Relaxed structures: Fm-3m KF(100) on I4/mmm Na4OI2(001)

8 cells of KF(100) on 5 of Na4OI2(001), with [010] along [2-10]; the film is strained by −2.5% and −2.5% in the plane and +1.1% along its normal. The learned potential PET-MAD placed the film on the substrate, for up to three pairs of terminations. DFT then relaxed up to 6 Å on each side of the interface, with the rest of the substrate held and the rest of the film rigid, and the same atoms of each slab alone.

The interface (56 F, 30 I, 56 K, 60 Na and 15 O atoms), relaxed in r2SCAN+rVV10:
217
Lattice="4.6013 9.2026 0 -9.2026 4.6013 0 0 0 53.76" pbc="T T F"
I -2.303 2.3 6.96
I -6.904 6.901 6.96
I -2.303 6.901 6.96
I 2.298 6.901 6.96
I -2.303 11.502 6.96
Na -9.201 4.6 7.158
Na -4.6 4.6 7.158
Na 0.001 4.6 7.158
Na -4.6 9.201 7.158
Na 0.001 9.201 7.158
Na -0.006 2.302 9.388
O -9.199 4.604 9.392
Na -6.895 4.606 9.384
O -4.597 4.604 9.392
Na -2.294 4.606 9.384
O 0.004 4.604 9.392
Na -4.607 6.904 9.388
Na -0.006 6.904 9.388
Na -6.895 9.208 9.384
O -4.597 9.205 9.392
Na -2.294 9.208 9.384
O 0.004 9.205 9.392
Na 2.307 9.208 9.384
Na -4.607 11.505 9.388
Na -0.006 11.505 9.388
Na 0 0 11.638
Na -4.601 4.601 11.638
Na 0 4.601 11.638
Na -4.601 9.203 11.638
Na 0 9.203 11.638
I -2.301 2.301 11.785
I -6.902 6.902 11.785
I -2.301 6.902 11.785
I 2.301 6.902 11.785
I -2.301 11.503 11.785
I 0 0 14.855
I -4.601 4.601 14.855
I 0 4.601 14.855
I -4.601 9.203 14.855
I 0 9.203 14.855
Na -2.301 2.301 15.002
Na -6.902 6.902 15.002
Na -2.301 6.902 15.002
Na 2.301 6.902 15.002
Na -2.301 11.503 15.002
Na -4.601 2.301 17.258
O -2.301 2.301 17.258
Na 0 2.301 17.258
Na -6.902 4.601 17.258
Na -2.301 4.601 17.258
Na 2.301 4.601 17.258
O -6.902 6.902 17.258
Na -4.601 6.902 17.258
O -2.301 6.902 17.258
Na 0 6.902 17.258
O 2.301 6.902 17.258
Na -2.301 9.203 17.258
Na 2.301 9.203 17.258
Na -4.601 11.503 17.258
O -2.301 11.503 17.258
Na -2.301 2.301 19.514
Na -6.902 6.902 19.514
Na -2.301 6.902 19.514
Na 2.301 6.902 19.514
Na -2.301 11.503 19.514
I 0 0 19.662
I -4.601 4.601 19.662
I 0 4.601 19.662
I -4.601 9.203 19.662
I 0 9.203 19.662
I -2.301 2.301 22.731
I -6.902 6.902 22.731
I -2.301 6.902 22.731
I 2.301 6.902 22.731
I -2.301 11.503 22.731
Na 0 0 22.879
Na -4.601 4.601 22.879
Na 0 4.601 22.879
Na -4.601 9.203 22.879
Na 0 9.203 22.879
O 0 0 25.104
Na 0.008 2.311 25.093
Na -6.898 4.599 25.136
O 0.003 4.626 25.103
Na 2.301 4.6 25.104
O -4.604 9.177 25.103
Na 2.296 9.205 25.138
Na -4.61 11.492 25.092
Na -4.601 2.3 25.173
O -4.618 4.589 25.193
Na -2.325 4.613 25.154
Na -4.608 6.868 25.165
Na 0.007 6.934 25.164
Na -2.276 9.189 25.152
O 0.016 9.214 25.193
Na -0.023 4.637 27.304
Na -4.575 9.166 27.305
Na 4.601 9.201 27.316
I -2.189 2.322 27.431
I -2.413 11.481 27.424
Na -4.701 4.481 27.611
I -6.938 6.948 27.578
I -2.302 6.9 27.558
I 2.337 6.855 27.577
Na 0.091 9.322 27.611
F -5.057 4.14 29.964
F 0.419 9.665 29.959
K -2.901 2.814 30.691
K -7.416 5.207 30.718
K -3.986 6.391 30.731
K -0.663 7.42 30.735
K 2.773 8.601 30.715
K -1.741 10.991 30.689
K 0.59 3.953 30.85
K -5.241 9.857 30.847
F -0.585 1.645 30.867
F -1.733 5.08 30.893
F -2.918 8.73 30.886
F -4.057 12.162 30.862
F 1.623 6.306 31.008
F -6.274 7.505 31.011
F -2.947 2.83 33.38
F -7.449 5.168 33.435
F -4.027 6.309 33.446
F -0.621 7.499 33.447
F 2.804 8.637 33.434
F -1.697 10.975 33.378
K -4.062 12.106 33.449
K -0.583 1.699 33.452
F 0.548 3.993 33.505
K -5.178 4.058 33.497
K -1.732 5.155 33.465
K 1.679 6.31 33.526
K -6.326 7.497 33.528
K -2.916 8.652 33.462
K 0.534 9.748 33.503
F -5.196 9.815 33.504
F -0.598 1.725 36.136
K -2.898 2.876 36.136
F -5.199 4.026 36.136
K 0.553 4.026 36.136
K -7.5 5.176 36.136
F -1.748 5.176 36.136
K -4.048 6.326 36.136
F 1.703 6.326 36.136
F -6.349 7.477 36.136
K -0.598 7.477 36.136
F -2.898 8.627 36.136
K 2.853 8.627 36.136
K -5.199 9.777 36.136
F 0.553 9.777 36.136
K -1.748 10.928 36.136
F -4.048 12.078 36.136
K -0.598 1.725 38.804
F -2.898 2.876 38.804
K -5.199 4.026 38.804
F 0.553 4.026 38.804
F -7.5 5.176 38.804
K -1.748 5.176 38.804
F -4.048 6.326 38.804
K 1.703 6.326 38.804
K -6.349 7.477 38.804
F -0.598 7.477 38.804
K -2.898 8.627 38.804
F 2.853 8.627 38.804
F -5.199 9.777 38.804
K 0.553 9.777 38.804
F -1.748 10.928 38.804
K -4.048 12.078 38.804
F -0.598 1.725 41.471
K -2.898 2.876 41.471
F -5.199 4.026 41.471
K 0.553 4.026 41.471
K -7.5 5.176 41.471
F -1.748 5.176 41.471
K -4.048 6.326 41.471
F 1.703 6.326 41.471
F -6.349 7.477 41.471
K -0.598 7.477 41.471
F -2.898 8.627 41.471
K 2.853 8.627 41.471
K -5.199 9.777 41.471
F 0.553 9.777 41.471
K -1.748 10.928 41.471
F -4.048 12.078 41.471
K -0.589 1.733 44.14
F -2.893 2.883 44.149
K -5.19 4.033 44.14
F 0.558 4.033 44.149
F -7.494 5.183 44.149
K -1.739 5.184 44.14
F -4.043 6.334 44.149
K 1.712 6.334 44.14
K -6.341 7.484 44.14
F -0.592 7.484 44.149
K -2.89 8.635 44.14
F 2.859 8.634 44.149
F -5.193 9.785 44.149
K 0.561 9.785 44.14
F -1.742 10.935 44.149
K -4.04 12.086 44.14
F -0.598 1.726 46.79
K -2.898 2.876 46.813
F -5.2 4.026 46.79
K 0.553 4.026 46.813
K -7.499 5.177 46.813
F -1.748 5.177 46.79
K -4.048 6.327 46.813
F 1.703 6.327 46.79
F -6.35 7.477 46.79
K -0.597 7.477 46.813
F -2.899 8.628 46.79
K 2.854 8.628 46.813
K -5.199 9.778 46.813
F 0.552 9.778 46.79
K -1.748 10.928 46.813
F -4.049 12.079 46.79

The strained slab of Fm-3m KF(100) alone (56 F and 56 K atoms), relaxed in r2SCAN+rVV10:
112
Lattice="4.6013 9.2026 0 -9.2026 4.6013 0 0 0 30.24" pbc="T T F"
F -0.596 1.725 7.138
K -2.897 2.875 7.115
F -5.199 4.027 7.137
K 0.548 4.026 7.107
K -7.496 5.18 7.118
F -1.752 5.177 7.134
K -4.051 6.33 7.11
F 1.695 6.328 7.133
F -6.352 7.481 7.136
K -0.603 7.48 7.115
F -2.903 8.632 7.131
K 2.845 8.625 7.103
K -5.203 9.783 7.118
F 0.544 9.781 7.137
K -1.755 10.935 7.109
F -4.055 12.082 7.137
K -0.597 1.722 9.794
F -2.897 2.876 9.786
K -5.199 4.023 9.797
F 0.55 4.026 9.784
F -7.501 5.178 9.788
K -1.75 5.176 9.796
F -4.054 6.325 9.784
K 1.699 6.326 9.792
K -6.35 7.477 9.796
F -0.605 7.479 9.785
K -2.903 8.629 9.793
F 2.845 8.625 9.779
F -5.204 9.78 9.788
K 0.548 9.778 9.794
F -1.755 10.93 9.783
K -4.054 12.084 9.797
F -0.597 1.718 12.46
K -2.898 2.868 12.46
F -5.198 4.018 12.46
K 0.553 4.018 12.46
K -7.499 5.168 12.46
F -1.747 5.168 12.46
K -4.048 6.319 12.46
F 1.704 6.319 12.46
F -6.349 7.469 12.46
K -0.597 7.469 12.46
F -2.898 8.62 12.46
K 2.854 8.62 12.46
K -5.198 9.77 12.46
F 0.553 9.77 12.46
K -1.747 10.92 12.46
F -4.048 12.07 12.46
K -0.597 1.718 15.128
F -2.898 2.868 15.128
K -5.198 4.018 15.128
F 0.553 4.018 15.128
F -7.499 5.168 15.128
K -1.747 5.168 15.128
F -4.048 6.319 15.128
K 1.704 6.319 15.128
K -6.349 7.469 15.128
F -0.597 7.469 15.128
K -2.898 8.62 15.128
F 2.854 8.62 15.128
F -5.198 9.77 15.128
K 0.553 9.77 15.128
F -1.747 10.92 15.128
K -4.048 12.07 15.128
F -0.597 1.718 17.795
K -2.898 2.868 17.795
F -5.198 4.018 17.795
K 0.553 4.018 17.795
K -7.499 5.168 17.795
F -1.747 5.168 17.795
K -4.048 6.319 17.795
F 1.704 6.319 17.795
F -6.349 7.469 17.795
K -0.597 7.469 17.795
F -2.898 8.62 17.795
K 2.854 8.62 17.795
K -5.198 9.77 17.795
F 0.553 9.77 17.795
K -1.747 10.92 17.795
F -4.048 12.07 17.795
K -0.588 1.725 20.465
F -2.892 2.875 20.474
K -5.19 4.026 20.465
F 0.559 4.025 20.474
F -7.493 5.176 20.474
K -1.739 5.176 20.465
F -4.042 6.326 20.474
K 1.712 6.326 20.465
K -6.34 7.477 20.465
F -0.591 7.476 20.474
K -2.889 8.627 20.465
F 2.86 8.627 20.474
F -5.193 9.777 20.474
K 0.562 9.777 20.465
F -1.742 10.927 20.474
K -4.039 12.078 20.465
F -0.598 1.718 23.115
K -2.897 2.868 23.137
F -5.199 4.019 23.115
K 0.554 4.019 23.137
K -7.499 5.169 23.137
F -1.748 5.169 23.115
K -4.048 6.319 23.137
F 1.703 6.319 23.115
F -6.349 7.47 23.115
K -0.597 7.47 23.137
F -2.898 8.62 23.115
K 2.854 8.62 23.137
K -5.198 9.77 23.137
F 0.553 9.77 23.115
K -1.747 10.921 23.137
F -4.049 12.071 23.115
